Relaxed structures from a DFT study of W on Al's site in AlN (P63mc)

They can include metastable forms, forms that only their symmetry keeps from distorting, and reference structures, such as a clean host or a free molecule. Many lattices were held, and may come from another functional. Learned potentials proposed many of the starting structures, and made any amorphous part.

A supercell with the defect (79 Al, 80 N and 1 W atoms, charge +3), relaxed in r2SCAN:
160
Lattice="-12.4285 0 0 6.2142 -5.3817 9.9579 -1.5536 13.4542 0" pbc="T T T"
Al -6.195 1.807 0.003
Al -3.127 1.809 0.002
Al -12.511 1.862 0.017
Al -9.239 1.861 0.018
Al -10.874 4.498 0.003
Al -7.756 4.499 0.006
Al -4.662 4.488 0.01
Al -1.565 4.499 0.002
Al -12.429 7.153 0
Al -9.312 7.162 0.003
Al -6.213 7.174 0.012
Al -3.118 7.161 0.006
Al -10.859 9.763 0.016
Al -1.569 9.762 0.017
Al -7.757 9.856 0.006
Al -4.671 9.857 0.007
Al -9.227 12.595 0.016
Al -3.202 12.597 0.017
N -10.875 -0.896 1.814
N -7.77 -0.895 1.888
N -4.661 -0.895 1.893
N -1.552 -0.895 1.888
N -9.321 1.792 1.889
N -6.217 1.79 1.897
N -3.104 1.791 1.895
N -0.001 1.792 1.887
N -10.876 4.482 1.898
N -7.768 4.484 1.906
N -4.66 4.483 1.91
N -1.553 4.484 1.897
N -9.321 7.174 1.905
N -6.214 7.176 1.921
N -3.108 7.174 1.906
N 0 7.179 1.896
N -10.877 9.867 1.889
N -7.768 9.869 1.906
N -4.66 9.869 1.907
N -1.552 9.867 1.89
Al -7.756 0.905 2.505
Al -4.66 0.9 2.493
Al -1.565 0.906 2.506
Al -10.876 0.993 2.526
Al -9.32 3.607 2.497
Al -6.212 3.587 2.492
Al -3.106 3.588 2.492
Al -0.005 3.608 2.498
Al -10.877 6.277 2.49
Al -7.768 6.277 2.497
Al -4.66 6.273 2.497
Al -1.553 6.275 2.491
Al -9.308 8.956 2.495
Al -6.214 8.969 2.497
Al -3.12 8.956 2.496
Al 0 8.954 2.504
Al -10.794 11.614 2.525
Al -1.635 11.614 2.526
Al -7.751 11.658 2.497
Al -4.677 11.658 2.497
N -9.33 -1.787 4.379
N -6.219 -1.786 4.388
N -3.102 -1.786 4.389
N 0.008 -1.787 4.379
N -7.772 0.897 4.389
N -4.659 0.897 4.388
N -1.549 0.896 4.388
N 1.552 0.888 4.379
N -9.326 3.58 4.39
N -6.215 3.582 4.393
N -3.102 3.583 4.39
N 0.002 3.582 4.387
N -7.772 6.277 4.415
N -4.657 6.278 4.415
N -1.549 6.276 4.389
N 1.55 6.276 4.389
N -9.329 8.976 4.39
N -6.214 8.976 4.414
N -3.1 8.976 4.391
N 0 8.973 4.389
Al -6.214 7.175 4.948
Al -7.766 -0.888 4.989
Al -4.66 -0.89 4.98
Al -1.555 -0.887 4.99
Al 1.552 -0.894 5
Al -9.318 1.793 4.99
Al -6.211 1.788 4.98
Al -3.107 1.792 4.981
Al -0.007 1.797 4.992
Al -7.771 4.466 4.966
Al -4.656 4.466 4.963
Al -1.551 4.481 4.978
Al 1.549 4.482 4.98
Al -9.339 7.18 4.965
Al -3.09 7.179 4.965
Al 0 7.172 4.978
Al -7.78 9.879 4.967
Al -4.648 9.879 4.967
Al -1.547 9.865 4.988
Al 1.546 9.865 4.988
N -6.224 -3.58 6.88
N -3.098 -3.58 6.881
N 0.003 -3.581 6.88
N 3.104 -3.581 6.879
N -7.774 -0.897 6.879
N -4.66 -0.898 6.878
N -1.548 -0.897 6.88
N 1.553 -0.896 6.881
N -6.216 1.788 6.88
N -3.104 1.788 6.88
N 0.003 1.791 6.881
N 3.102 1.789 6.881
N -7.771 4.472 6.882
N -4.659 4.472 6.881
N -1.551 4.482 6.879
N 1.552 4.483 6.879
N -9.332 7.182 6.88
N -6.215 7.176 6.915
N -3.097 7.182 6.88
N 0 7.179 6.878
Al -7.797 6.261 7.335
Al -4.632 6.261 7.334
Al -6.215 9.004 7.337
Al -6.218 -1.775 7.46
Al -3.103 -1.775 7.461
Al 0.002 -1.788 7.478
Al 3.103 -1.788 7.476
Al -7.772 0.897 7.469
Al -4.657 0.897 7.466
Al -1.549 0.898 7.472
Al 1.55 0.896 7.48
Al -6.214 3.57 7.453
Al -3.092 3.574 7.459
Al 0 3.582 7.471
Al 3.091 3.575 7.462
Al -1.54 6.27 7.456
Al 1.54 6.271 7.456
Al -3.094 8.978 7.455
Al 0 8.971 7.466
Al 3.093 8.979 7.455
N -4.661 -4.479 9.357
N -1.553 -4.484 9.363
N 1.554 -4.489 9.366
N 4.66 -4.483 9.362
N -6.213 -1.781 9.361
N -3.107 -1.782 9.364
N -0.001 -1.792 9.374
N 3.106 -1.791 9.372
N -4.657 0.901 9.368
N -1.549 0.9 9.373
N 1.549 0.896 9.377
N 4.657 0.903 9.368
N -6.214 3.589 9.362
N -3.098 3.585 9.365
N 0 3.585 9.374
N 3.097 3.584 9.366
N -7.772 6.278 9.357
N -4.657 6.278 9.356
N -1.55 6.269 9.361
N 1.55 6.269 9.361
W -6.214 7.177 9.893
Al 0 7.176 9.956
